Relaxed surfaces of Cu2MgSiSeS3 (Pmn21)

Miller indices refer to the conventional cell with roughly a = 7.6 Å, b = 6.5 Å, c = 6.2 Å. A slab's termination, or an adsorbate's site, needn't be the most stable one. Unless it was free, the lattice is the bulk crystal's, which may come from another functional.

A (010) slab (8 Cu, 4 Mg, 12 S, 4 Se and 4 Si atoms), relaxed in r2SCAN+rVV10:
32
Lattice="6.2055 0 0 0 7.5866 0 0 0 25.3115" pbc="T T F"
S 3.862 1.732 7.075
S 3.862 5.855 7.075
Cu 5.951 1.803 7.763
Cu 5.951 5.784 7.763
S 1.005 0 8.038
Si 3.182 0 8.11
Mg 3.409 3.793 8.338
Se 0.79 3.793 8.467
Se 3.827 0 10.317
Mg 0.217 0 10.377
Si 0.065 3.793 10.645
S 4.13 3.793 10.675
Cu 3.1 1.962 11.553
S 0.834 2.056 11.63
S 0.834 5.531 11.63
Cu 3.1 5.625 11.553
S 3.937 1.738 13.682
S 3.937 5.849 13.682
Cu 6.203 1.831 13.758
Cu 6.203 5.755 13.758
S 1.027 0 14.636
Si 3.167 0 14.667
Mg 3.319 3.793 14.934
Se 0.724 3.793 14.994
Se 3.893 0 16.844
Mg 0.306 0 16.973
Si 0.079 3.793 17.202
S 4.108 3.793 17.273
Cu 2.848 1.99 17.548
Cu 2.848 5.596 17.548
S 0.759 2.061 18.236
S 0.759 5.525 18.236

A (110) slab (12 Cu, 6 Mg, 18 S, 6 Se and 6 Si atoms), relaxed in r2SCAN+rVV10:
48
Lattice="6.2055 0 0 0 10.0111 0 0 0 28.2211" pbc="T T F"
Se 0.655 2.39 7.005
S 3.97 9.754 7.625
Mg 2.942 1.89 7.923
Cu 6.092 0.393 8.016
S 0.759 5.699 8.346
Si 0.078 3.759 8.747
S 4.117 3.803 8.756
Cu 2.858 5.617 8.965
S 1.041 9.127 9.431
Si 3.2 9.16 9.51
Cu 0.048 7.126 9.95
S 3.981 7.234 9.986
Cu 3.08 3.008 10.635
S 0.81 3 10.652
Se 3.821 0.678 11.108
Mg 0.21 0.644 11.161
Se 0.739 6.499 12.203
Mg 3.311 6.474 12.227
Cu 6.204 4.179 12.448
S 3.936 4.097 12.488
Cu 3.103 9.966 13.315
S 0.839 9.901 13.428
Si 0.07 7.944 13.831
S 4.132 8.024 13.904
S 1.029 3.375 14.318
Si 3.172 3.455 14.39
S 3.942 1.497 14.793
Cu 0 1.433 14.906
S 0.833 7.301 15.733
Cu 3.102 7.22 15.773
Mg 0.208 4.925 15.994
Se 3.842 4.9 16.018
Se 0.718 0.709 17.113
Mg 3.313 0.744 17.06
S 3.912 8.398 17.569
Cu 6.183 8.391 17.586
S 0.878 4.165 18.235
Cu 3.151 4.272 18.271
Si 0.097 2.238 18.711
S 4.144 2.271 18.79
Cu 5.961 5.781 19.256
S 1.014 7.595 19.465
Si 3.181 7.639 19.474
S 3.862 5.699 19.875
Cu 2.989 0.995 20.205
Mg 6.045 9.509 20.298
S 0.867 1.645 20.596
Se 3.757 9.008 21.216
